Relaxed structures: P-3m1 HfS2(0001) on I-4 InPS4(100)

9 cells of HfS2(0001) on 2 of InPS4(100), with [2-1-10] along [011]; the film is strained by +3.5% and −4.0% in the plane and +0.7% along its normal. The learned potential PET-MAD placed the film on the substrate, for up to three pairs of terminations. DFT then relaxed up to 6 Å on each side of the interface, with the rest of the substrate held and the rest of the film rigid, and the same atoms of each slab alone.

The strained slab of P-3m1 HfS2(0001) alone (36 Hf and 72 S atoms), relaxed in r2SCAN+rVV10:
108
Lattice="5.6373 9.0581 0 -5.6373 9.0581 0 0 0 33.6" pbc="T T F"
S 0.32 3.873 6.508
S -1.56 6.893 6.509
S 2.199 6.893 6.509
S -3.438 9.912 6.509
S 0.32 9.912 6.509
S 4.079 9.913 6.507
S -1.559 12.931 6.509
S 2.199 12.931 6.51
S 0.32 15.95 6.509
Hf -1.559 2.901 7.95
Hf 0.32 5.92 7.949
Hf -5.317 8.941 7.948
Hf 2.198 8.94 7.949
Hf 0.321 11.96 7.95
Hf -3.438 5.921 7.951
Hf -1.558 8.939 7.952
Hf -3.438 11.959 7.951
Hf -1.559 14.979 7.951
S 0.32 1.938 9.387
S -1.558 4.958 9.387
S 2.199 4.958 9.387
S -3.438 7.978 9.387
S 0.322 7.978 9.387
S 4.079 7.978 9.386
S -1.558 10.997 9.387
S 2.2 10.997 9.386
S 0.32 14.016 9.388
S 0.326 4.067 12.392
S -1.554 7.087 12.392
S 2.205 7.087 12.392
S -3.433 10.106 12.392
S 0.326 10.106 12.392
S 4.084 10.106 12.392
S -1.554 13.126 12.392
S 2.205 13.126 12.392
S 0.326 16.145 12.392
Hf -1.551 3.1 13.833
Hf -3.43 6.119 13.833
Hf 0.328 6.119 13.833
Hf -5.309 9.139 13.833
Hf -1.551 9.139 13.833
Hf 2.207 9.139 13.833
Hf -3.43 12.158 13.833
Hf 0.328 12.158 13.833
Hf -1.551 15.178 13.833
S 0.327 2.129 15.273
S -1.552 5.149 15.273
S 2.206 5.149 15.273
S -3.432 8.168 15.273
S 0.327 8.168 15.273
S 4.085 8.168 15.273
S -1.552 11.187 15.273
S 2.206 11.187 15.273
S 0.327 14.207 15.273
S 0.326 4.067 18.316
S -1.554 7.087 18.316
S 2.205 7.087 18.316
S -3.433 10.106 18.316
S 0.326 10.106 18.316
S 4.084 10.106 18.316
S -1.554 13.126 18.316
S 2.205 13.126 18.316
S 0.326 16.145 18.316
Hf -1.551 3.1 19.757
Hf -3.43 6.119 19.757
Hf 0.328 6.119 19.757
Hf -5.309 9.139 19.757
Hf -1.551 9.139 19.757
Hf 2.207 9.139 19.757
Hf -3.43 12.158 19.757
Hf 0.328 12.158 19.757
Hf -1.551 15.178 19.757
S 0.327 2.129 21.198
S -1.552 5.149 21.198
S 2.206 5.149 21.198
S -3.432 8.168 21.198
S 0.327 8.168 21.198
S 4.085 8.168 21.198
S -1.552 11.187 21.198
S 2.206 11.187 21.198
S 0.327 14.207 21.198
S 0.323 4.201 24.215
S -1.556 7.221 24.215
S 2.203 7.221 24.215
S -3.435 10.24 24.215
S 0.323 10.24 24.215
S 4.082 10.24 24.215
S -1.556 13.259 24.215
S 2.203 13.26 24.215
S 0.323 16.279 24.215
Hf -1.554 3.232 25.654
Hf -3.433 6.251 25.654
Hf 0.325 6.251 25.654
Hf -5.312 9.271 25.654
Hf -1.554 9.271 25.654
Hf 2.204 9.271 25.654
Hf -3.433 12.29 25.654
Hf 0.325 12.29 25.654
Hf -1.554 15.309 25.654
S 0.327 2.269 27.093
S -1.552 5.288 27.093
S 2.207 5.288 27.093
S -3.431 8.308 27.093
S 0.327 8.308 27.093
S 4.086 8.308 27.093
S -1.552 11.327 27.093
S 2.207 11.327 27.093
S 0.327 14.347 27.093
